Relaxed structures from a DFT study of these cases:
- an inhibitor layer of butylsilane (bound by SiH3(nBu) → SiC4H10* + H2) on bare Ru(0001)
- a full inhibitor layer of butylsilane (bound by SiH3(nBu) → SiC4H10* + H2) on bare Ru(0001)

They can include metastable forms and reference structures, such as a clean host or a free molecule. Learned potentials proposed many of the starting structures, and made any amorphous part.

A slab (C24H60Ru100Si6), relaxed in r2SCAN+rVV10 with the first 50 atoms held:
190
Lattice="13.485 0 0 -6.7425 11.6784 0 0 0 27.5" pbc="T T F"
Ru 0 1.557 6
Ru 2.697 1.557 6
Ru 5.394 1.557 6
Ru 8.091 1.557 6
Ru 10.788 1.557 6
Ru -1.349 3.893 6
Ru 1.348 3.893 6
Ru 4.045 3.893 6
Ru 6.742 3.893 6
Ru 9.439 3.893 6
Ru -2.697 6.229 6
Ru 0 6.229 6
Ru 2.697 6.229 6
Ru 5.394 6.229 6
Ru 8.091 6.229 6
Ru -4.046 8.564 6
Ru -1.349 8.564 6
Ru 1.348 8.564 6
Ru 4.045 8.564 6
Ru 6.742 8.564 6
Ru -5.394 10.9 6
Ru -2.697 10.9 6
Ru 0 10.9 6
Ru 2.697 10.9 6
Ru 5.394 10.9 6
Ru 1.348 0.779 8.126
Ru 4.045 0.779 8.126
Ru 6.742 0.779 8.126
Ru 9.439 0.779 8.126
Ru 12.136 0.779 8.126
Ru 0 3.114 8.126
Ru 2.697 3.114 8.126
Ru 5.394 3.114 8.126
Ru 8.091 3.114 8.126
Ru 10.788 3.114 8.126
Ru -1.349 5.45 8.126
Ru 1.348 5.45 8.126
Ru 4.045 5.45 8.126
Ru 6.742 5.45 8.126
Ru 9.439 5.45 8.126
Ru -2.697 7.786 8.126
Ru 0 7.786 8.126
Ru 2.697 7.786 8.126
Ru 5.394 7.786 8.126
Ru 8.091 7.786 8.126
Ru -4.046 10.121 8.126
Ru -1.349 10.121 8.126
Ru 1.348 10.121 8.126
Ru 4.045 10.121 8.126
Ru 6.742 10.121 8.126
Ru 10.774 1.536 10.238
Ru 0 1.559 10.249
Ru 5.389 1.564 10.243
Ru -1.338 3.89 10.234
Ru 4.039 3.885 10.236
Ru 6.746 3.881 10.241
Ru 9.435 3.903 10.243
Ru -2.711 6.234 10.241
Ru 0.003 6.243 10.223
Ru 2.695 6.215 10.212
Ru 8.077 6.225 10.202
Ru -4.049 8.569 10.242
Ru 1.347 8.553 10.233
Ru 4.052 8.556 10.244
Ru 6.731 8.569 10.245
Ru -5.386 10.897 10.245
Ru -2.682 10.899 10.21
Ru 5.404 10.91 10.224
Ru 2.706 1.56 10.254
Ru 8.09 1.557 10.261
Ru 1.334 3.89 10.25
Ru 5.388 6.224 10.252
Ru -1.35 8.558 10.252
Ru -0.005 10.896 10.263
Ru 2.689 10.912 10.252
Ru 3.972 0.718 12.33
Ru 1.393 0.802 12.32
Ru 9.425 0.794 12.299
Ru 0.034 3.077 12.315
Ru 2.699 3.095 12.298
Ru 8.083 3.124 12.301
Ru 5.393 3.201 12.333
Ru 6.725 5.426 12.288
Ru 9.397 5.439 12.306
Ru 4.078 5.451 12.287
Ru 2.718 7.748 12.296
Ru 5.378 7.731 12.303
Ru -2.685 7.806 12.308
Ru -0.016 7.823 12.35
Ru -1.364 10.071 12.294
Ru 6.786 0.761 12.394
Ru 12.133 0.825 12.359
Ru 10.766 3.069 12.358
Ru -1.386 5.43 12.397
Ru 1.428 5.394 12.379
Ru 8.08 7.733 12.354
Ru -3.993 10.119 12.359
Ru 1.331 10.104 12.394
Ru 4.025 10.102 12.376
Ru 6.784 10.098 12.414
H -0.121 1.556 13.423
Si 5.318 1.624 14.049
H 1.607 5.187 14.018
H 8.026 7.457 13.998
H 6.923 0.751 14.074
H 10.747 2.945 14.052
Si 10.665 4.711 14.119
Si 0.018 6.206 14.078
Si 2.799 9.174 14.131
Si -5.296 9.308 14.145
H 1.344 10.114 14.133
Si 5.361 10.926 14.092
H 2.9 3.197 14.95
H 5.231 7.524 14.902
H 4.755 5.063 15.071
H -2.036 7.934 15.051
H -0.946 10.2 15.171
H 9.511 0 15.372
H 2.925 6.625 15.419
H -2.664 10.268 15.513
H 11.378 1.697 15.63
H 0.84 1.95 15.558
H 6.388 5.444 15.593
H 3.064 0.789 15.665
H 8.894 2.324 15.695
C 5.334 5.592 15.836
H 0.378 8.546 15.753
C 5.013 1.689 15.909
H 8.604 6.002 15.907
C 4.956 7.059 15.866
C -1.716 9.881 15.885
C 5.457 11.414 15.914
H 13.226 0.1 16.013
C 2.738 2.878 15.993
C 10.444 4.881 15.981
C 0.068 6.449 15.953
C -1.702 8.367 16.006
C 3.034 8.728 15.957
C 8.158 9.037 16.019
H 0.696 3.629 16.055
C 3.473 7.265 16.118
C 1.248 2.703 16.236
H -4.683 8.169 16.2
H 7.136 8.68 16.195
C 9.769 0.463 16.333
C 11.239 0.858 16.322
C 3.519 1.597 16.252
H 5.452 2.612 16.306
H 8.363 4.31 16.257
H -2.427 5.736 16.271
H 1.09 6.229 16.271
C -0.286 7.894 16.322
H 5.561 0.856 16.357
H 3.789 9.386 16.39
H 10.868 4.005 16.488
C 9.021 5.158 16.469
H -0.564 5.722 16.466
H 2.112 8.934 16.501
C 8.846 1.649 16.553
H 3.137 3.688 16.614
H 5.527 7.592 16.636
H 5.378 10.551 16.583
H 7.807 1.335 16.665
H -5.353 11.117 16.673
H 5.133 5.116 16.8
H -2.412 8.026 16.77
H -1.493 10.356 16.847
C -4.994 10.144 17.019
H 3.232 6.914 17.13
H -3.913 10.251 17.11
H 2.856 11.38 17.102
H 11.52 1.227 17.317
H 3.402 1.313 17.306
H 1.046 2.384 17.264
H 9.125 2.215 17.448
H -0.067 8.076 17.382
C 9.007 5.47 17.963
H 7.12 6.536 18.001
H 9.636 6.35 18.144
H 6.825 9.744 18.323
H 6.985 4.824 18.397
C -5.573 9.864 18.402
H 9.485 4.644 18.503
C 7.612 5.71 18.52
H 8.296 8.902 18.764
H 1.093 0.247 19.059
C -5.246 10.968 19.398
H -4.166 11.087 19.508
H 7.643 5.955 19.584
H -5.662 10.76 20.385

A slab (C24H60Ru100Si6), relaxed in r2SCAN+rVV10 with the first 50 atoms held:
190
Lattice="13.485 0 0 -6.7425 11.6784 0 0 0 27.5" pbc="T T F"
Ru 0 1.557 6
Ru 2.697 1.557 6
Ru 5.394 1.557 6
Ru 8.091 1.557 6
Ru 10.788 1.557 6
Ru -1.349 3.893 6
Ru 1.348 3.893 6
Ru 4.045 3.893 6
Ru 6.742 3.893 6
Ru 9.439 3.893 6
Ru -2.697 6.229 6
Ru 0 6.229 6
Ru 2.697 6.229 6
Ru 5.394 6.229 6
Ru 8.091 6.229 6
Ru -4.046 8.564 6
Ru -1.349 8.564 6
Ru 1.348 8.564 6
Ru 4.045 8.564 6
Ru 6.742 8.564 6
Ru -5.394 10.9 6
Ru -2.697 10.9 6
Ru 0 10.9 6
Ru 2.697 10.9 6
Ru 5.394 10.9 6
Ru 1.348 0.779 8.126
Ru 4.045 0.779 8.126
Ru 6.742 0.779 8.126
Ru 9.439 0.779 8.126
Ru 12.136 0.779 8.126
Ru 0 3.114 8.126
Ru 2.697 3.114 8.126
Ru 5.394 3.114 8.126
Ru 8.091 3.114 8.126
Ru 10.788 3.114 8.126
Ru -1.349 5.45 8.126
Ru 1.348 5.45 8.126
Ru 4.045 5.45 8.126
Ru 6.742 5.45 8.126
Ru 9.439 5.45 8.126
Ru -2.697 7.786 8.126
Ru 0 7.786 8.126
Ru 2.697 7.786 8.126
Ru 5.394 7.786 8.126
Ru 8.091 7.786 8.126
Ru -4.046 10.121 8.126
Ru -1.349 10.121 8.126
Ru 1.348 10.121 8.126
Ru 4.045 10.121 8.126
Ru 6.742 10.121 8.126
Ru 10.775 1.535 10.237
Ru 0.001 1.56 10.247
Ru 5.389 1.563 10.243
Ru -1.337 3.89 10.231
Ru 4.039 3.886 10.235
Ru 6.746 3.881 10.241
Ru 9.435 3.904 10.242
Ru -2.712 6.235 10.24
Ru 0.004 6.244 10.222
Ru 2.694 6.215 10.212
Ru 8.077 6.225 10.201
Ru -4.049 8.569 10.242
Ru 1.347 8.554 10.232
Ru 4.052 8.557 10.244
Ru 6.73 8.57 10.245
Ru -5.387 10.896 10.246
Ru -2.683 10.899 10.212
Ru 5.403 10.91 10.224
Ru 2.706 1.56 10.255
Ru 8.091 1.558 10.262
Ru 1.334 3.891 10.251
Ru 5.388 6.224 10.252
Ru -1.35 8.558 10.252
Ru -0.006 10.896 10.263
Ru 2.689 10.912 10.255
Ru 3.973 0.719 12.333
Ru 1.394 0.801 12.321
Ru 9.427 0.794 12.3
Ru 0.033 3.079 12.315
Ru 2.699 3.096 12.299
Ru 8.082 3.127 12.299
Ru 10.765 3.071 12.349
Ru 5.392 3.203 12.331
Ru 6.724 5.427 12.288
Ru 9.397 5.44 12.309
Ru 4.078 5.452 12.287
Ru 2.718 7.749 12.295
Ru 5.377 7.731 12.303
Ru -2.686 7.807 12.308
Ru -0.016 7.825 12.349
Ru -1.365 10.072 12.295
Ru 6.788 0.762 12.393
Ru 12.135 0.825 12.357
Ru -1.384 5.43 12.39
Ru 1.426 5.395 12.383
Ru 8.08 7.732 12.353
Ru -3.996 10.118 12.362
Ru 1.329 10.105 12.395
Ru 4.025 10.102 12.379
Ru 6.78 10.099 12.419
H -0.111 1.559 13.418
Si 5.327 1.624 14.047
H 10.715 2.928 14.033
H 1.589 5.19 14.027
H 8.03 7.432 13.991
H 6.94 0.754 14.07
Si 10.68 4.706 14.11
Si 0.006 6.212 14.078
Si 2.794 9.17 14.133
Si -5.303 9.294 14.144
H 1.351 10.125 14.138
Si 5.354 10.935 14.099
H 2.904 3.147 14.938
H 5.234 7.511 14.935
H -2.075 7.944 15.039
H 9.613 0.375 15.139
H 4.781 5.045 15.088
H -0.986 10.206 15.149
H 2.921 6.594 15.393
H -2.702 10.282 15.503
H 0.888 1.838 15.602
H 11.733 1.82 15.556
H 6.396 5.442 15.648
H 3.132 0.764 15.727
H 0.338 8.551 15.741
C 5.058 1.724 15.911
H 9.419 1.922 15.906
H 8.501 3.801 15.916
C 5.335 5.579 15.868
C 4.942 7.043 15.892
C -1.752 9.893 15.87
C 5.398 11.433 15.926
C 2.753 2.853 15.99
H 0.688 3.538 16.005
C 10.467 4.751 15.978
C 0.017 6.453 15.954
C -1.742 8.378 15.994
C 3.001 8.693 15.954
C 8.1 9.025 16.017
C 9.84 0.926 16.064
C 3.45 7.232 16.109
H 6.456 11.611 16.136
C 11.355 1.041 16.225
C 1.269 2.642 16.239
H 8.475 5.515 16.234
H 8.673 8.111 16.219
H 7.05 8.747 16.168
C 3.572 1.601 16.282
H 5.472 2.675 16.264
H -2.632 5.71 16.335
H 1.026 6.215 16.301
C -0.328 7.903 16.314
H 5.644 0.926 16.375
H 11.107 3.973 16.415
H -0.647 5.739 16.444
H 3.742 9.347 16.414
C 9.024 4.595 16.464
H 2.067 8.881 16.481
H 3.128 3.692 16.586
H 5.101 10.613 16.586
H -5.247 11.114 16.625
H 5.491 7.577 16.677
H 5.117 5.097 16.825
H -2.454 8.039 16.757
H -1.521 10.37 16.828
H 8.081 0.094 17.03
C -5.003 10.12 17.014
H 3.188 6.871 17.113
C 9.136 0.275 17.248
H 11.586 1.37 17.248
H -3.922 10.129 17.161
H 3.477 1.35 17.347
H 1.072 2.372 17.281
H -0.11 8.091 17.373
H 2.843 10.996 17.516
H 7.001 3.404 17.99
C 8.97 4.31 17.961
H 9.19 0.918 18.131
H 9.522 3.384 18.16
H 6.719 9.921 18.231
H 7.004 5.127 18.361
C -5.679 9.934 18.368
C 7.554 4.195 18.505
H 9.51 5.103 18.493
H 8.074 8.95 18.77
H 1.152 0.331 18.979
C -5.299 11.026 19.358
H -4.218 11.046 19.523
H 7.552 3.964 19.572
H -5.782 10.883 20.325

A slab (C36H90Ru100Si9), relaxed in r2SCAN+rVV10 with the first 50 atoms held:
235
Lattice="13.485 0 0 -6.7425 11.6784 0 0 0 27.5" pbc="T T F"
Ru 0 1.557 6
Ru 2.697 1.557 6
Ru 5.394 1.557 6
Ru 8.091 1.557 6
Ru 10.788 1.557 6
Ru -1.349 3.893 6
Ru 1.348 3.893 6
Ru 4.045 3.893 6
Ru 6.742 3.893 6
Ru 9.439 3.893 6
Ru -2.697 6.229 6
Ru 0 6.229 6
Ru 2.697 6.229 6
Ru 5.394 6.229 6
Ru 8.091 6.229 6
Ru -4.046 8.564 6
Ru -1.349 8.564 6
Ru 1.348 8.564 6
Ru 4.045 8.564 6
Ru 6.742 8.564 6
Ru -5.394 10.9 6
Ru -2.697 10.9 6
Ru 0 10.9 6
Ru 2.697 10.9 6
Ru 5.394 10.9 6
Ru 1.348 0.779 8.126
Ru 4.045 0.779 8.126
Ru 6.742 0.779 8.126
Ru 9.439 0.779 8.126
Ru 12.136 0.779 8.126
Ru 0 3.114 8.126
Ru 2.697 3.114 8.126
Ru 5.394 3.114 8.126
Ru 8.091 3.114 8.126
Ru 10.788 3.114 8.126
Ru -1.349 5.45 8.126
Ru 1.348 5.45 8.126
Ru 4.045 5.45 8.126
Ru 6.742 5.45 8.126
Ru 9.439 5.45 8.126
Ru -2.697 7.786 8.126
Ru 0 7.786 8.126
Ru 2.697 7.786 8.126
Ru 5.394 7.786 8.126
Ru 8.091 7.786 8.126
Ru -4.046 10.121 8.126
Ru -1.349 10.121 8.126
Ru 1.348 10.121 8.126
Ru 4.045 10.121 8.126
Ru 6.742 10.121 8.126
Ru 10.79 1.537 10.232
Ru -0.021 1.556 10.229
Ru 2.694 1.57 10.237
Ru 5.408 1.571 10.24
Ru 8.094 1.557 10.227
Ru -1.349 3.915 10.229
Ru 1.354 3.89 10.233
Ru 4.061 3.88 10.193
Ru 6.731 3.89 10.241
Ru 9.439 3.91 10.247
Ru -2.682 6.22 10.198
Ru -0.015 6.225 10.24
Ru 2.692 6.241 10.244
Ru 8.098 6.226 10.243
Ru 5.401 6.252 10.231
Ru 4.064 8.548 10.2
Ru -1.348 8.581 10.222
Ru 1.352 8.564 10.24
Ru 6.723 8.564 10.249
Ru -5.393 10.89 10.242
Ru -2.692 10.887 10.216
Ru -0.012 10.89 10.228
Ru 2.68 10.907 10.25
Ru 5.397 10.92 10.223
Ru -4.05 8.58 10.253
Ru 4.004 0.72 12.337
Ru 6.807 0.697 12.325
Ru 9.402 0.743 12.291
Ru 1.332 0.755 12.335
Ru 12.092 0.776 12.349
Ru 2.712 3.094 12.299
Ru 8.079 3.07 12.341
Ru 1.335 5.433 12.347
Ru 4.003 5.377 12.325
Ru 9.456 5.432 12.327
Ru -2.738 7.723 12.333
Ru 2.707 7.771 12.324
Ru -4.043 10.099 12.341
Ru 1.325 10.138 12.294
Ru 3.957 10.061 12.32
Ru 10.744 3.042 12.352
Ru 0.011 3.077 12.395
Ru 5.365 3.097 12.358
Ru -1.384 5.442 12.354
Ru 6.755 5.411 12.412
Ru 0.005 7.772 12.407
Ru 5.351 7.771 12.371
Ru 8.077 7.768 12.361
Ru -1.362 10.142 12.356
Ru 6.725 10.093 12.424
H 3.662 9.824 13.927
H 3.916 0.517 14.006
H 1.298 0.656 14.021
H 10.654 2.757 13.992
H 8.096 2.918 14.018
H 3.876 5.071 13.956
H 1.329 5.354 14.045
H -2.853 7.418 13.96
Si 5.416 1.487 14.057
Si 1.452 2.398 14.111
Si -1.405 3.886 14.1
Si 8.185 4.695 14.131
Si 5.314 6.185 14.11
Si 1.402 7.096 14.13
H 8.079 7.694 14.065
Si -1.428 8.585 14.105
Si 5.222 10.891 14.094
Si -5.358 9.432 14.159
H -0.98 11.597 15.75
H 7.8 1.474 15.779
C 5.699 1.007 15.852
H 2.354 1.227 15.921
C 1.882 2.215 15.936
H -1.076 2.545 16.016
C -1.42 3.582 15.961
C 8.474 4.563 15.998
C 5.188 5.91 15.979
C 1.634 7.023 15.997
C -1.635 8.344 15.975
C -5.228 9.365 16.049
C 4.898 10.773 15.956
H 3.772 3.241 16.052
H 8.883 3.552 16.113
H 5.469 4.857 16.115
H -1.381 7.285 16.114
H 3.814 10.892 16.075
H -3.141 5.631 16.249
H 2.06 6.026 16.162
H 3.492 8.102 16.211
H -4.797 8.374 16.23
H -2.709 8.403 16.172
H 5.104 9.725 16.209
H 11.03 3.566 16.311
H 4.132 5.963 16.254
H 0.439 4.566 16.403
H -3.455 10.583 16.352
H -0.081 0.208 16.536
H 4.821 1.219 16.468
C 6.97 1.543 16.495
H 0.97 2.098 16.527
H 7.498 4.53 16.491
H 7.036 6.895 16.473
H 0.651 6.992 16.471
H 7.242 9.311 16.451
C 2.851 3.157 16.64
H 2.095 9.046 16.647
H 0.147 9.403 16.606
H 6.843 2.606 16.716
H 2.449 4.171 16.714
C 2.52 8.039 16.708
C 9.378 5.534 16.753
H 8.95 6.54 16.763
C -4.417 10.389 16.841
C 12.391 0.024 16.907
H 11.892 0.996 16.923
C -0.55 4.453 16.854
H -0.967 5.464 16.907
C 6.026 6.807 16.879
H 5.617 7.823 16.861
H -4.943 11.344 16.872
C -0.867 9.21 16.97
H -1.345 10.189 17.039
H 0.775 11.427 17.518
C 7.353 0.8 17.768
H 9.441 1.386 17.752
H 3.463 1.573 17.939
C 3.157 2.618 18.036
H 0.034 2.881 18.178
H 5.167 3.393 18.233
H 10.003 4.043 18.159
C 9.565 5.046 18.191
H 3.14 6.624 18.186
C 2.688 7.623 18.168
H -3.704 8.918 18.213
C -0.396 3.883 18.26
H 6.497 5.292 18.32
C 6.106 6.315 18.321
H -0.353 7.597 18.281
C -4.196 9.894 18.269
H 6.195 10.171 18.294
C 5.725 11.16 18.328
C 8.592 1.368 18.444
C -0.803 8.591 18.363
H 6.507 0.819 18.466
H 2.231 2.599 18.621
H 8.579 4.917 18.648
H -2.086 6.108 18.625
H 1.701 7.5 18.619
H 4.52 8.684 18.59
H -1.385 3.743 18.707
H 1.454 4.91 18.736
H 5.1 6.243 18.739
H -1.818 8.422 18.725
H -5.169 9.707 18.732
H 4.711 10.999 18.701
H -2.459 11.134 18.676
H 8.423 2.392 18.784
C 4.226 3.387 18.789
H 7.95 7.352 18.769
H 0.716 0.657 18.891
H 3.93 4.426 18.945
C 3.519 8.576 19.003
H 3.07 9.571 19.027
H 0.968 9.65 19.038
C -3.067 5.944 19.068
C 0.473 4.728 19.18
H -3.529 6.922 19.211
C 6.968 7.192 19.213
C -3.387 10.825 19.161
C 13.226 0.375 19.297
H 8.885 0.771 19.312
H 2.796 0.049 19.407
H 0.018 5.701 19.378
H 6.515 8.174 19.364
C -0.037 9.414 19.389
H 12.674 1.293 19.501
H -0.54 10.36 19.595
H 4.421 2.946 19.769
H 3.616 8.23 20.034
H 0.63 4.236 20.143
H -2.915 5.506 20.058
H -3.123 10.335 20.101
H 7.115 6.742 20.198
H 0.059 8.874 20.333
H 6.656 11.55 20.251
